Relaxed structures from a DFT study of the reaction AlHMe2 → AlMe2* + H* (dissociative adsorption) on bare Mo(110)

They can include metastable forms and reference structures, such as a clean host or a free molecule. Learned potentials proposed many of the starting structures, and made any amorphous part.

A slab (AlC2H7Mo64), relaxed in r2SCAN+rVV10 with the first 32 atoms held:
74
Lattice="10.8912 0 0 -3.6304 10.2683 0 0 0 25" pbc="T T F"
Mo 0.908 1.284 6
Mo 3.63 1.284 6
Mo 6.353 1.284 6
Mo 9.076 1.284 6
Mo 0 3.851 6
Mo 2.723 3.851 6
Mo 5.446 3.851 6
Mo 8.168 3.851 6
Mo -0.908 6.418 6
Mo 1.815 6.418 6
Mo 4.538 6.418 6
Mo 7.261 6.418 6
Mo -1.815 8.985 6
Mo 0.908 8.985 6
Mo 3.63 8.985 6
Mo 6.353 8.985 6
Mo 0 0 8.223
Mo 2.723 0 8.223
Mo 5.446 0 8.223
Mo 8.168 0 8.223
Mo -0.908 2.567 8.223
Mo 1.815 2.567 8.223
Mo 4.538 2.567 8.223
Mo 7.261 2.567 8.223
Mo -1.815 5.134 8.223
Mo 0.908 5.134 8.223
Mo 3.63 5.134 8.223
Mo 6.353 5.134 8.223
Mo -2.723 7.701 8.223
Mo 0 7.701 8.223
Mo 2.723 7.701 8.223
Mo 5.446 7.701 8.223
Mo 3.618 1.272 10.432
Mo 9.074 1.288 10.45
Mo 2.716 3.844 10.445
Mo -0.002 3.85 10.449
Mo 4.544 6.418 10.447
Mo 7.262 6.427 10.446
Mo 3.632 8.983 10.445
Mo 6.351 8.992 10.448
Mo 0.906 1.285 10.452
Mo 6.356 1.283 10.463
Mo 5.442 3.859 10.452
Mo 8.16 3.859 10.466
Mo -0.901 6.415 10.462
Mo 1.819 6.416 10.454
Mo -1.818 8.982 10.458
Mo 0.914 8.979 10.462
Mo 2.726 0.016 12.575
Mo 10.884 0.01 12.587
Mo 7.254 2.508 12.608
Mo 1.82 2.583 12.592
Mo 4.535 2.562 12.612
Mo 9.977 2.555 12.588
Mo -1.787 5.115 12.576
Mo 0.922 5.13 12.587
Mo 3.641 5.127 12.62
Mo -2.705 7.726 12.562
Mo -0.002 7.705 12.593
Mo 2.733 7.689 12.595
Mo 5.432 7.712 12.585
Mo 1.825 10.239 12.586
Mo 4.546 10.245 12.589
Mo 6.342 5.197 12.678
H 5.721 2.245 14.033
H 7.671 5.55 14.522
Al 5.113 4.033 14.8
C 6.952 4.919 15.093
H 7.541 4.094 15.507
H 6.655 5.589 15.908
H 3.47 3.122 16.551
C 4.41 3.676 16.588
H 4.226 4.614 17.121
H 5.123 3.096 17.181

A slab (AlC2H7Mo64), relaxed in r2SCAN+rVV10 with the first 32 atoms held:
74
Lattice="10.8912 0 0 -3.6304 10.2683 0 0 0 25" pbc="T T F"
Mo 0.908 1.284 6
Mo 3.63 1.284 6
Mo 6.353 1.284 6
Mo 9.076 1.284 6
Mo 0 3.851 6
Mo 2.723 3.851 6
Mo 5.446 3.851 6
Mo 8.168 3.851 6
Mo -0.908 6.418 6
Mo 1.815 6.418 6
Mo 4.538 6.418 6
Mo 7.261 6.418 6
Mo -1.815 8.985 6
Mo 0.908 8.985 6
Mo 3.63 8.985 6
Mo 6.353 8.985 6
Mo 0 0 8.223
Mo 2.723 0 8.223
Mo 5.446 0 8.223
Mo 8.168 0 8.223
Mo -0.908 2.567 8.223
Mo 1.815 2.567 8.223
Mo 4.538 2.567 8.223
Mo 7.261 2.567 8.223
Mo -1.815 5.134 8.223
Mo 0.908 5.134 8.223
Mo 3.63 5.134 8.223
Mo 6.353 5.134 8.223
Mo -2.723 7.701 8.223
Mo 0 7.701 8.223
Mo 2.723 7.701 8.223
Mo 5.446 7.701 8.223
Mo 3.616 1.276 10.444
Mo 6.342 1.26 10.43
Mo 9.073 1.289 10.45
Mo 5.444 3.841 10.448
Mo 2.717 3.856 10.45
Mo 7.268 6.425 10.448
Mo 6.348 8.992 10.438
Mo 0.905 1.289 10.452
Mo -0.004 3.856 10.463
Mo 8.164 3.866 10.454
Mo -0.893 6.416 10.459
Mo 1.82 6.413 10.461
Mo 4.546 6.404 10.461
Mo -1.819 8.986 10.463
Mo 0.907 8.98 10.464
Mo 3.632 8.982 10.451
Mo -2.719 7.745 12.538
Mo 2.743 0.024 12.579
Mo 10.884 0.016 12.588
Mo 7.288 2.496 12.631
Mo -0.888 2.557 12.601
Mo 1.808 2.582 12.601
Mo 4.504 2.562 12.559
Mo 0.914 5.141 12.596
Mo 3.66 5.126 12.627
Mo 9.072 5.104 12.64
Mo 0.012 7.695 12.595
Mo 2.729 7.693 12.591
Mo 5.425 7.741 12.584
Mo 4.558 10.245 12.594
Mo 1.815 10.263 12.59
Mo 6.397 5.199 12.663
H 7.453 2.51 14.445
H 8.692 5.476 14.622
Al 5.973 3.543 14.698
C 7.56 5.35 14.674
H 7.241 6.311 15.092
H 7.558 4.651 15.535
H 4.519 2.765 16.622
C 5.38 3.434 16.553
H 5.069 4.411 16.933
H 6.159 3.044 17.213

A slab (AlC2H7Mo64), relaxed in r2SCAN+rVV10 with the first 32 atoms held:
74
Lattice="10.8912 0 0 -3.6304 10.2683 0 0 0 25" pbc="T T F"
Mo 0.908 1.284 6
Mo 3.63 1.284 6
Mo 6.353 1.284 6
Mo 9.076 1.284 6
Mo 0 3.851 6
Mo 2.723 3.851 6
Mo 5.446 3.851 6
Mo 8.168 3.851 6
Mo -0.908 6.418 6
Mo 1.815 6.418 6
Mo 4.538 6.418 6
Mo 7.261 6.418 6
Mo -1.815 8.985 6
Mo 0.908 8.985 6
Mo 3.63 8.985 6
Mo 6.353 8.985 6
Mo 0 0 8.223
Mo 2.723 0 8.223
Mo 5.446 0 8.223
Mo 8.168 0 8.223
Mo -0.908 2.567 8.223
Mo 1.815 2.567 8.223
Mo 4.538 2.567 8.223
Mo 7.261 2.567 8.223
Mo -1.815 5.134 8.223
Mo 0.908 5.134 8.223
Mo 3.63 5.134 8.223
Mo 6.353 5.134 8.223
Mo -2.723 7.701 8.223
Mo 0 7.701 8.223
Mo 2.723 7.701 8.223
Mo 5.446 7.701 8.223
Mo 6.347 1.288 10.449
Mo 9.07 1.286 10.448
Mo 8.171 3.849 10.447
Mo -0.909 6.419 10.449
Mo 0.91 8.982 10.446
Mo 3.626 8.989 10.449
Mo 0.899 1.282 10.452
Mo 3.614 1.281 10.452
Mo 0.009 3.847 10.46
Mo 2.736 3.841 10.471
Mo 5.443 3.867 10.452
Mo 1.822 6.41 10.46
Mo 4.537 6.426 10.451
Mo 7.266 6.415 10.459
Mo -1.811 8.981 10.459
Mo 6.354 8.984 10.465
Mo 8.163 0.004 12.587
Mo 4.605 2.52 12.636
Mo 7.283 2.563 12.597
Mo 9.941 2.568 12.579
Mo -1.806 5.138 12.593
Mo 0.895 5.144 12.573
Mo 6.38 5.142 12.565
Mo -2.716 7.696 12.598
Mo -0.001 7.691 12.593
Mo 2.707 7.742 12.579
Mo 5.457 7.715 12.573
Mo -0.906 10.24 12.565
Mo 1.827 10.249 12.597
Mo 7.252 10.253 12.572
Mo 1.757 2.536 12.663
Mo 3.64 5.199 12.662
H 4.686 2.464 14.489
H 0.948 1.968 14.726
Al 3.248 3.48 14.694
H 3.903 6.154 14.724
C 1.701 2.453 15.39
C 3.701 5.282 15.389
H 2.083 1.621 15.992
H 1.112 3.127 16.018
H 4.614 5.201 15.988
H 2.871 5.611 16.019

A slab (AlC2H7Mo64), relaxed in r2SCAN+rVV10 with the first 32 atoms held:
74
Lattice="10.8912 0 0 -3.6304 10.2683 0 0 0 25" pbc="T T F"
Mo 0.908 1.284 6
Mo 3.63 1.284 6
Mo 6.353 1.284 6
Mo 9.076 1.284 6
Mo 0 3.851 6
Mo 2.723 3.851 6
Mo 5.446 3.851 6
Mo 8.168 3.851 6
Mo -0.908 6.418 6
Mo 1.815 6.418 6
Mo 4.538 6.418 6
Mo 7.261 6.418 6
Mo -1.815 8.985 6
Mo 0.908 8.985 6
Mo 3.63 8.985 6
Mo 6.353 8.985 6
Mo 0 0 8.223
Mo 2.723 0 8.223
Mo 5.446 0 8.223
Mo 8.168 0 8.223
Mo -0.908 2.567 8.223
Mo 1.815 2.567 8.223
Mo 4.538 2.567 8.223
Mo 7.261 2.567 8.223
Mo -1.815 5.134 8.223
Mo 0.908 5.134 8.223
Mo 3.63 5.134 8.223
Mo 6.353 5.134 8.223
Mo -2.723 7.701 8.223
Mo 0 7.701 8.223
Mo 2.723 7.701 8.223
Mo 5.446 7.701 8.223
Mo 0.891 1.275 10.428
Mo 9.07 1.287 10.449
Mo 2.731 3.842 10.444
Mo 5.458 3.864 10.438
Mo 4.545 6.433 10.428
Mo 6.355 8.986 10.449
Mo 3.63 1.265 10.45
Mo 6.354 1.297 10.456
Mo 8.173 3.849 10.462
Mo -0.003 3.854 10.451
Mo -0.902 6.4 10.455
Mo 1.808 6.417 10.456
Mo 7.265 6.417 10.464
Mo -1.806 8.976 10.469
Mo 0.911 8.984 10.464
Mo 3.627 8.991 10.454
Mo 0.01 -0.001 12.57
Mo 2.697 0.019 12.621
Mo 1.774 2.537 12.554
Mo 7.271 2.549 12.598
Mo 9.979 2.57 12.593
Mo -1.795 5.147 12.591
Mo 0.928 5.144 12.633
Mo 6.368 5.117 12.592
Mo 3.638 5.16 12.563
Mo 0.038 7.706 12.637
Mo 2.776 7.657 12.592
Mo 5.442 7.686 12.575
Mo 8.155 7.711 12.588
Mo 1.817 10.218 12.635
Mo 4.52 10.257 12.588
Mo 4.574 2.563 12.686
C 0.299 9.418 14.343
H 4.645 2.449 14.49
Al 3.155 3.507 14.705
H 0.23 8.386 14.765
H 1.259 9.821 14.753
H -0.491 9.993 14.874
C 2.856 3.7 16.624
H 1.838 3.405 16.891
H 2.989 4.739 16.934
H 3.551 3.084 17.201

A slab (AlC2H7Mo64), relaxed in r2SCAN+rVV10 with the first 32 atoms held:
74
Lattice="10.8912 0 0 -3.6304 10.2683 0 0 0 25" pbc="T T F"
Mo 0.908 1.284 6
Mo 3.63 1.284 6
Mo 6.353 1.284 6
Mo 9.076 1.284 6
Mo 0 3.851 6
Mo 2.723 3.851 6
Mo 5.446 3.851 6
Mo 8.168 3.851 6
Mo -0.908 6.418 6
Mo 1.815 6.418 6
Mo 4.538 6.418 6
Mo 7.261 6.418 6
Mo -1.815 8.985 6
Mo 0.908 8.985 6
Mo 3.63 8.985 6
Mo 6.353 8.985 6
Mo 0 0 8.223
Mo 2.723 0 8.223
Mo 5.446 0 8.223
Mo 8.168 0 8.223
Mo -0.908 2.567 8.223
Mo 1.815 2.567 8.223
Mo 4.538 2.567 8.223
Mo 7.261 2.567 8.223
Mo -1.815 5.134 8.223
Mo 0.908 5.134 8.223
Mo 3.63 5.134 8.223
Mo 6.353 5.134 8.223
Mo -2.723 7.701 8.223
Mo 0 7.701 8.223
Mo 2.723 7.701 8.223
Mo 5.446 7.701 8.223
Mo 0.894 1.269 10.423
Mo 3.631 1.271 10.441
Mo -0.017 3.846 10.44
Mo 5.449 3.856 10.449
Mo 3.632 9.002 10.438
Mo 6.351 1.286 10.459
Mo 9.075 1.285 10.457
Mo 8.182 3.848 10.451
Mo 2.726 3.871 10.454
Mo -0.901 6.412 10.469
Mo 1.817 6.412 10.457
Mo 4.53 6.425 10.459
Mo 7.266 6.418 10.453
Mo -1.815 8.984 10.45
Mo 0.915 8.983 10.453
Mo 6.35 8.974 10.453
Mo 1.758 2.525 12.531
Mo 0.008 0.006 12.571
Mo 2.734 0.024 12.606
Mo -0.915 2.586 12.617
Mo 4.555 2.599 12.644
Mo 7.282 2.559 12.608
Mo -1.786 5.131 12.587
Mo 6.342 5.14 12.578
Mo -2.724 7.707 12.601
Mo 2.702 7.695 12.617
Mo 5.455 7.68 12.579
Mo -0.055 7.752 12.571
Mo 4.568 10.242 12.582
Mo 1.83 10.256 12.612
Mo 3.648 5.135 12.669
Mo 0.944 5.152 12.684
H 5.83 1.664 13.727
C 2.444 6.142 14.401
H 2.458 7.255 14.636
Al 2.945 3.219 14.707
H 1.437 5.823 14.776
H 3.153 5.761 15.152
C 2.833 3.442 16.644
H 1.922 3.97 16.938
H 3.69 3.986 17.047
H 2.811 2.46 17.124

A slab (AlC2H7Mo64), relaxed in r2SCAN+rVV10 with the first 32 atoms held:
74
Lattice="10.8912 0 0 -3.6304 10.2683 0 0 0 25" pbc="T T F"
Mo 0.908 1.284 6
Mo 3.63 1.284 6
Mo 6.353 1.284 6
Mo 9.076 1.284 6
Mo 0 3.851 6
Mo 2.723 3.851 6
Mo 5.446 3.851 6
Mo 8.168 3.851 6
Mo -0.908 6.418 6
Mo 1.815 6.418 6
Mo 4.538 6.418 6
Mo 7.261 6.418 6
Mo -1.815 8.985 6
Mo 0.908 8.985 6
Mo 3.63 8.985 6
Mo 6.353 8.985 6
Mo 0 0 8.223
Mo 2.723 0 8.223
Mo 5.446 0 8.223
Mo 8.168 0 8.223
Mo -0.908 2.567 8.223
Mo 1.815 2.567 8.223
Mo 4.538 2.567 8.223
Mo 7.261 2.567 8.223
Mo -1.815 5.134 8.223
Mo 0.908 5.134 8.223
Mo 3.63 5.134 8.223
Mo 6.353 5.134 8.223
Mo -2.723 7.701 8.223
Mo 0 7.701 8.223
Mo 2.723 7.701 8.223
Mo 5.446 7.701 8.223
Mo 0.894 1.269 10.422
Mo 3.631 1.271 10.441
Mo -0.017 3.846 10.44
Mo 5.449 3.856 10.449
Mo 3.632 9.002 10.438
Mo 6.351 1.286 10.459
Mo 9.075 1.285 10.457
Mo 8.182 3.848 10.451
Mo 2.727 3.872 10.454
Mo -0.902 6.413 10.469
Mo 1.816 6.412 10.457
Mo 4.53 6.425 10.46
Mo 7.266 6.418 10.454
Mo -1.815 8.984 10.45
Mo 0.915 8.983 10.454
Mo 6.35 8.974 10.453
Mo 1.756 2.526 12.531
Mo 0.008 0.006 12.571
Mo 2.734 0.024 12.607
Mo -0.915 2.586 12.618
Mo 4.556 2.6 12.644
Mo 7.282 2.559 12.608
Mo -1.785 5.132 12.587
Mo 6.342 5.14 12.579
Mo -2.724 7.708 12.601
Mo 2.701 7.696 12.617
Mo 5.455 7.68 12.579
Mo -0.055 7.752 12.571
Mo 4.568 10.242 12.582
Mo 1.83 10.256 12.612
Mo 3.648 5.134 12.669
Mo 0.944 5.153 12.685
H 5.83 1.665 13.727
C 2.445 6.142 14.4
H 2.464 7.253 14.641
Al 2.941 3.206 14.708
H 1.44 5.823 14.78
H 3.16 5.754 15.143
C 2.829 3.427 16.646
H 2.016 4.099 16.932
H 2.632 2.459 17.114
H 3.759 3.816 17.066

A slab (AlC2H7Mo64), relaxed in r2SCAN+rVV10 with the first 32 atoms held:
74
Lattice="10.8912 0 0 -3.6304 10.2683 0 0 0 25" pbc="T T F"
Mo 0.908 1.284 6
Mo 3.63 1.284 6
Mo 6.353 1.284 6
Mo 9.076 1.284 6
Mo 0 3.851 6
Mo 2.723 3.851 6
Mo 5.446 3.851 6
Mo 8.168 3.851 6
Mo -0.908 6.418 6
Mo 1.815 6.418 6
Mo 4.538 6.418 6
Mo 7.261 6.418 6
Mo -1.815 8.985 6
Mo 0.908 8.985 6
Mo 3.63 8.985 6
Mo 6.353 8.985 6
Mo 0 0 8.223
Mo 2.723 0 8.223
Mo 5.446 0 8.223
Mo 8.168 0 8.223
Mo -0.908 2.567 8.223
Mo 1.815 2.567 8.223
Mo 4.538 2.567 8.223
Mo 7.261 2.567 8.223
Mo -1.815 5.134 8.223
Mo 0.908 5.134 8.223
Mo 3.63 5.134 8.223
Mo 6.353 5.134 8.223
Mo -2.723 7.701 8.223
Mo 0 7.701 8.223
Mo 2.723 7.701 8.223
Mo 5.446 7.701 8.223
Mo 6.365 1.287 10.448
Mo 2.723 3.868 10.444
Mo 5.459 3.866 10.428
Mo -0.91 6.397 10.436
Mo 1.807 6.417 10.449
Mo 0.904 1.281 10.45
Mo 3.628 1.266 10.459
Mo 9.074 1.284 10.451
Mo 0.004 3.849 10.452
Mo 8.175 3.847 10.455
Mo 4.537 6.42 10.456
Mo 7.269 6.424 10.452
Mo -1.81 8.974 10.46
Mo 0.908 8.992 10.455
Mo 3.622 8.993 10.464
Mo 6.35 8.983 10.452
Mo 1.774 2.547 12.615
Mo 7.296 2.515 12.602
Mo 4.606 2.62 12.581
Mo 9.981 2.559 12.591
Mo 0.912 5.14 12.591
Mo 3.591 5.147 12.616
Mo 6.381 5.12 12.58
Mo 9.076 5.13 12.589
Mo 0.028 7.709 12.611
Mo 2.776 7.668 12.574
Mo 5.44 7.695 12.595
Mo 8.161 7.709 12.568
Mo 4.515 10.255 12.594
Mo 7.262 10.262 12.587
Mo -0.923 10.262 12.66
Mo 1.775 10.257 12.697
H 4.943 4.22 13.685
C 0.263 9.247 14.412
H 0.247 8.123 14.613
Al 3.392 1.775 14.685
H 1.279 9.545 14.78
H -0.422 9.586 15.204
C 3.499 1.657 16.631
H 4.431 1.191 16.959
H 2.665 1.092 17.054
H 3.465 2.663 17.059

A slab (AlC2H7Mo64), relaxed in r2SCAN+rVV10 with the first 32 atoms held:
74
Lattice="10.8912 0 0 -3.6304 10.2683 0 0 0 25" pbc="T T F"
Mo 0.908 1.284 6
Mo 3.63 1.284 6
Mo 6.353 1.284 6
Mo 9.076 1.284 6
Mo 0 3.851 6
Mo 2.723 3.851 6
Mo 5.446 3.851 6
Mo 8.168 3.851 6
Mo -0.908 6.418 6
Mo 1.815 6.418 6
Mo 4.538 6.418 6
Mo 7.261 6.418 6
Mo -1.815 8.985 6
Mo 0.908 8.985 6
Mo 3.63 8.985 6
Mo 6.353 8.985 6
Mo 0 0 8.223
Mo 2.723 0 8.223
Mo 5.446 0 8.223
Mo 8.168 0 8.223
Mo -0.908 2.567 8.223
Mo 1.815 2.567 8.223
Mo 4.538 2.567 8.223
Mo 7.261 2.567 8.223
Mo -1.815 5.134 8.223
Mo 0.908 5.134 8.223
Mo 3.63 5.134 8.223
Mo 6.353 5.134 8.223
Mo -2.723 7.701 8.223
Mo 0 7.701 8.223
Mo 2.723 7.701 8.223
Mo 5.446 7.701 8.223
Mo 0.891 1.265 10.423
Mo 3.63 1.269 10.443
Mo -0.019 3.85 10.442
Mo 3.638 9.001 10.429
Mo 6.349 1.287 10.461
Mo 9.072 1.285 10.456
Mo 8.171 3.849 10.455
Mo 2.729 3.87 10.458
Mo 5.446 3.857 10.455
Mo -0.902 6.413 10.467
Mo 1.817 6.413 10.452
Mo 4.533 6.428 10.459
Mo 7.266 6.417 10.455
Mo -1.821 8.985 10.451
Mo 0.914 8.987 10.453
Mo 6.351 8.976 10.456
Mo 1.738 2.542 12.524
Mo 0.005 0.019 12.569
Mo 2.731 0.028 12.628
Mo -0.917 2.604 12.614
Mo 7.274 2.567 12.586
Mo -1.785 5.144 12.594
Mo 6.347 5.126 12.584
Mo -2.723 7.717 12.597
Mo -0.054 7.744 12.566
Mo 2.695 7.699 12.608
Mo 5.455 7.686 12.573
Mo 1.838 10.251 12.594
Mo 4.536 10.265 12.583
Mo 4.536 2.591 12.674
Mo 3.647 5.141 12.667
Mo 0.95 5.153 12.698
H 4.243 0.896 13.73
C 2.444 6.17 14.407
H 2.464 7.294 14.609
Al 2.839 3.368 14.686
H 1.43 5.875 14.784
H 3.141 5.821 15.184
C 2.738 3.518 16.631
H 1.814 4.008 16.95
H 3.582 4.071 17.049
H 2.748 2.518 17.073
